Relaxed crystal structures

Y8CN3 (R-3m), relaxed in rev-vdW-DF2:
{"group": "R-3m", "cell": {"a": 7.024, "c": 17.704}, "sites": [["Y", "6c", 0, 0, 0.2579], ["Y", "18h", 0.1654, 0.8346, 0.5907], ["C", "3a", 0, 0, 0], ["N", "9e", 0.5, 0, 0]]}

Y3CSb (Cmcm), relaxed in rev-vdW-DF2:
{"group": "Cmcm", "cell": {"a": 3.872, "b": 12.44, "c": 9.646}, "sites": [["Y", "4c", 0, 0.0494, 0.25], ["Y", "8f", 0, 0.375, 0.0473], ["C", "4a", 0, 0, 0], ["Sb", "4c", 0, 0.7493, 0.25]]}

Y3CBi (Cmmm), relaxed in rev-vdW-DF2:
{"group": "Cmmm", "cell": {"a": 6.794, "b": 14.522, "c": 4.846}, "sites": [["Y", "4e", 0.25, 0.25, 0], ["Y", "4g", 0.2393, 0, 0], ["Y", "4j", 0, 0.1301, 0.5], ["C", "4i", 0, 0.1271, 0], ["Bi", "4j", 0, 0.3644, 0.5]]}

Y3CBi (Cmcm), no spin, relaxed in rev-vdW-DF2:
{"group": "Cmcm", "cell": {"a": 3.828, "b": 12.819, "c": 9.777}, "sites": [["Y", "4c", 0, 0.0424, 0.25], ["Y", "8f", 0, 0.3785, 0.0442], ["C", "4a", 0, 0, 0], ["Bi", "4c", 0, 0.7481, 0.25]]}

Y6C3Se2 (C2/m), relaxed in rev-vdW-DF2:
{"group": "C2/m", "cell": {"a": 6.402, "b": 11.081, "c": 6.871, "beta": 108.18}, "sites": [["Y", "4i", 0.2656, 0, 0.8], ["Y", "8j", 0.2339, 0.1669, 0.2036], ["C", "2a", 0, 0, 0], ["C", "4g", 0, 0.3309, 0], ["Se", "4h", 0, 0.1658, 0.5]]}

Y6C3Te2 (C2/m), relaxed in rev-vdW-DF2:
{"group": "C2/m", "cell": {"a": 6.435, "b": 11.165, "c": 7.411, "beta": 107.06}, "sites": [["Y", "4i", 0.2679, 0, 0.82], ["Y", "8j", 0.2267, 0.1685, 0.184], ["C", "2a", 0, 0, 0], ["C", "4g", 0, 0.33, 0], ["Te", "4h", 0, 0.1656, 0.5]]}

Y6C3Te2 (P-3m1), relaxed in rev-vdW-DF2:
{"group": "P-3m1", "cell": {"a": 3.76, "c": 20.025}, "sites": [["C", "1a", 0, 0, 0], ["Y", "2d", "1/3", "2/3", 0.0658], ["Te", "2d", "2/3", "1/3", 0.1757], ["Y", "2c", 0, 0, 0.2849], ["C", "2d", "1/3", "2/3", 0.3526], ["Y", "2d", "2/3", "1/3", 0.4164]]}

Y6C3Te2 (C2/m), relaxed in r2SCAN+rVV10:
{"group": "C2/m", "cell": {"a": 6.477, "b": 11.228, "c": 7.379, "beta": 107.17}, "sites": [["Y", "4i", 0.2711, 0, 0.8178], ["Y", "8j", 0.2286, 0.1671, 0.1858], ["C", "2a", 0, 0, 0], ["C", "4g", 0, 0.3298, 0], ["Te", "4h", 0, 0.1658, 0.5]]}

Y5CSe4 (I4/m), relaxed in rev-vdW-DF2:
{"group": "I4/m", "cell": {"a": 8.899, "c": 5.623}, "sites": [["Y", "2a", 0, 0, 0], ["Y", "8h", 0.2387, 0.4073, 0], ["C", "2b", 0, 0, 0.5], ["Se", "8h", 0.0904, 0.6932, 0]]}

Y5CSe4 (R-3m), relaxed in rev-vdW-DF2:
{"group": "R-3m", "cell": {"a": 3.875, "c": 50.977}, "sites": [["C", "3a", 0, 0, 0], ["Y", "6c", 0, 0, 0.0974], ["Se", "6c", 0, 0, 0.2015], ["Y", "6c", 0, 0, 0.3082], ["Se", "6c", 0, 0, 0.3962], ["Y", "3b", 0, 0, 0.5]]}

Y3CSe2 (P-3m1), relaxed in rev-vdW-DF2:
{"group": "P-3m1", "cell": {"a": 3.819, "c": 10.023}, "sites": [["C", "1a", 0, 0, 0], ["Y", "2d", "1/3", "2/3", 0.1284], ["Se", "2d", "2/3", "1/3", 0.3231], ["Y", "1b", 0, 0, 0.5]]}

Y3CSb (P4/mbm), relaxed in rev-vdW-DF2:
{"group": "P4/mbm", "cell": {"a": 6.823, "c": 4.904}, "sites": [["Y", "2a", 0, 0, 0], ["Y", "4h", 0.213, 0.713, 0.5], ["C", "2b", 0, 0, 0.5], ["Sb", "2d", 0, 0.5, 0]]}
